Relaxed point defects in ScHo2Ru2Si3 (Amm2)

Each is one defect in a periodic cell, named by the atoms that it adds and removes. Nearby atoms may have rearranged, and its site needn't be the most stable one. Unless it was free, the lattice is the bulk crystal's, which may come from another functional.

One Ho vacancy (Ho11Ru12Sc6Si18), relaxed in r2SCAN:
47
Lattice="8.4102 -5.5396 -3.2515 -16.8204 0 6.5031 -8.4102 0 -6.5031" pbc="T T T"
Si -0.054 -5.525 -7.41
Ru -8.39 -3.71 -5.863
Ru -4.236 -3.708 -5.867
Ru -0.055 -3.7 -5.835
Sc 2.099 -5.528 -5.513
Ho -10.54 -1.743 -5.48
Ho -6.304 -1.626 -5.504
Si -12.62 -0.062 -4.124
Si -8.389 -5.094 -3.686
Si -4.212 -5.078 -3.664
Ru -8.368 -2.344 -3.655
Si 0.007 -5.064 -3.609
Si 4.182 -5.072 -3.613
Si -12.644 -5.016 -3.619
Ru -12.668 -2.398 -3.603
Ru 0.013 -2.386 -3.595
Ru -4.225 -2.347 -3.645
Sc -14.711 -0.207 -2.265
Sc -18.937 -0.065 -2.263
Sc -10.532 -0.066 -2.243
Ho -18.962 -3.659 -2.095
Ho -10.472 -3.669 -2.134
Ho -6.306 -3.681 -2.091
Ho -2.108 -3.674 -2.067
Ho 2.094 -3.673 -1.996
Si -16.707 -2.1 -1.214
Si -12.721 -2.102 -1.205
Si -8.403 -1.893 -1.19
Si -4.211 -1.898 -1.184
Si -21.041 -1.87 -1.147
Si -0.004 -1.878 -1.132
Si -12.564 -5.525 -0.908
Ru -8.4 -3.717 0.614
Ru -4.219 -3.715 0.62
Ru -12.556 -3.701 0.666
Ho -14.72 -1.783 0.956
Ho -18.92 -1.739 0.987
Ho -10.495 -1.743 1
Ho -6.312 -1.738 0.956
Si -16.808 -0.054 2.344
Si -12.622 -0.053 2.339
Si -8.416 -0.066 2.383
Si -8.391 -5.014 2.893
Ru -12.658 -2.389 2.894
Ru -8.371 -2.405 2.891
Sc -14.719 -0.041 4.248
Sc -18.899 -0.063 4.253

One Sc vacancy (Ho12Ru12Sc5Si18), relaxed in r2SCAN:
47
Lattice="8.4102 -5.5396 -3.2515 -16.8204 0 6.5031 -8.4102 0 -6.5031" pbc="T T T"
Si 0.173 -5.464 -7.095
Ru -4.23 -3.212 -6.941
Sc -6.297 -5.465 -5.64
Ho -10.456 -1.916 -5.39
Ho -6.291 -1.851 -5.313
Si -0.064 -3.743 -4.574
Si -12.607 -3.707 -4.533
Si -8.386 -3.688 -4.514
Si -4.219 -3.68 -4.505
Si -12.621 -0.02 -4.317
Ru 0.053 -1.909 -2.795
Ru -16.789 -1.882 -2.739
Ru -12.655 -1.895 -2.736
Ru -8.49 -1.941 -2.715
Ru -4.137 -1.931 -2.713
Ho -10.542 -3.884 -2.367
Ho -2.061 -3.854 -2.364
Ho 2.113 -3.869 -2.407
Sc -18.886 -0.001 -2.386
Ho -14.714 -3.875 -2.342
Ho -6.306 -3.856 -2.333
Ho -18.921 -3.846 -2.341
Sc -10.612 -0.036 -2.322
Si -21.028 -0.643 -0.662
Si -12.811 -5.455 -0.569
Si 0.074 -0.627 -0.604
Ru -16.891 -3.169 -0.476
Ru -12.564 -3.169 -0.48
Ru -8.418 -3.209 -0.47
Ru -4.17 -3.191 -0.472
Si -16.824 -0.527 -0.5
Si -12.645 -0.513 -0.462
Si -8.411 -0.532 -0.517
Si -4.177 -0.529 -0.472
Ru 0.048 -3.201 -0.449
Sc -6.297 -5.504 0.84
Ho -14.722 -1.981 1.05
Ho -18.976 -1.897 1.119
Ho -10.492 -1.927 1.102
Ho -6.304 -1.935 1.063
Si -12.551 -3.756 1.945
Si -8.39 -3.714 1.992
Si -16.812 -0.019 2.205
Si -12.601 -0.01 2.215
Si -8.38 -0.007 2.205
Ru -12.619 -1.903 3.698
Sc -18.84 -0.04 4.189

One Ru vacancy (Ho12Ru11Sc6Si18), relaxed in r2SCAN:
47
Lattice="8.4102 -5.5396 -3.2515 -16.8204 0 6.5031 -8.4102 0 -6.5031" pbc="T T T"
Si -4.194 -5.421 -7.149
Si -0.01 -5.429 -7.118
Ru -8.424 -3.585 -5.616
Ru -4.202 -3.54 -5.618
Ru -0.006 -3.536 -5.608
Sc -2.105 -5.458 -5.252
Sc -6.329 -5.384 -5.253
Ho -10.508 -1.59 -5.258
Ho -6.334 -1.594 -5.263
Sc 2.085 -5.455 -5.243
Sc -10.491 -5.394 -5.226
Si -12.626 -4.884 -3.357
Si -4.219 -4.882 -3.396
Si -0.005 -4.904 -3.366
Si 4.204 -4.879 -3.353
Ru -12.704 -2.227 -3.355
Ru -4.226 -2.221 -3.358
Ru -0.003 -2.216 -3.379
Si -8.408 -4.829 -3.322
Ru -8.419 -2.239 -3.327
Ho -18.875 -3.512 -1.776
Ho -14.788 -3.506 -1.794
Ho -10.543 -3.5 -1.79
Ho -6.284 -3.507 -1.77
Ho -2.124 -3.508 -1.814
Ho 2.103 -3.505 -1.815
Si -21.017 -1.757 -0.906
Si -12.639 -1.752 -0.914
Si -8.419 -1.771 -0.889
Si -0.01 -1.762 -0.919
Si -4.214 -1.734 -0.894
Si -0.009 -5.374 -0.776
Si -16.826 -1.648 -0.773
Si -12.667 -5.403 -0.638
Si -8.421 -5.39 -0.598
Si -4.19 -5.428 -0.597
Ru -12.629 -3.528 0.905
Ru -4.219 -3.542 0.915
Ru -8.417 -3.592 0.967
Ho -10.508 -1.574 1.206
Ho -6.33 -1.561 1.22
Sc -10.562 -5.437 1.271
Sc -6.292 -5.44 1.285
Ho -18.948 -1.528 1.279
Ho -14.698 -1.528 1.271
Si -8.427 -4.969 3.07
Ru -12.534 -2.229 3.156

One Si vacancy (Ho12Ru12Sc6Si17), relaxed in r2SCAN:
47
Lattice="8.4102 -5.5396 -3.2515 -16.8204 0 6.5031 -8.4102 0 -6.5031" pbc="T T T"
Si -4.197 -5.355 -7.496
Si -0.004 -5.322 -7.521
Ru -8.41 -3.455 -5.986
Ru -4.187 -3.475 -5.976
Sc -10.573 -5.363 -5.588
Sc -6.249 -5.338 -5.583
Sc -2.033 -5.345 -5.625
Sc 2.018 -5.345 -5.613
Ho -10.513 -1.479 -5.646
Ho -6.31 -1.483 -5.635
Si -12.631 -4.822 -3.751
Si -8.41 -4.777 -3.786
Si 4.153 -4.843 -3.758
Si -4.14 -4.83 -3.727
Ru -12.596 -2.165 -3.721
Ru -4.186 -2.183 -3.733
Ru -8.422 -2.143 -3.74
Ho -1.996 -3.452 -2.237
Ho 2.021 -3.463 -2.231
Ho -18.952 -3.447 -2.187
Ho -14.702 -3.446 -2.16
Ho -10.53 -3.449 -2.168
Ho -6.298 -3.431 -2.2
Si -21.066 -1.712 -1.289
Si -16.831 -1.665 -1.289
Si -12.615 -1.675 -1.277
Si -8.409 -1.728 -1.269
Si -4.161 -1.717 -1.298
Si 0.008 -1.649 -1.302
Si -12.636 -5.371 -0.961
Si -8.414 -5.322 -1.017
Si -4.194 -5.346 -1.025
Si 0.003 -5.409 -0.848
Ru -12.644 -3.48 0.532
Ru -8.406 -3.473 0.53
Ru -4.196 -3.478 0.517
Ru -16.823 -3.369 0.494
Sc -10.522 -5.358 0.895
Sc -6.292 -5.375 0.881
Ho -10.515 -1.557 0.917
Ho -6.287 -1.551 0.905
Ho -18.946 -1.468 0.862
Ho -14.706 -1.463 0.86
Ru -16.81 -2.098 2.696
Si -8.406 -4.82 2.754
Ru -12.652 -2.171 2.773
Ru -8.408 -2.187 2.784
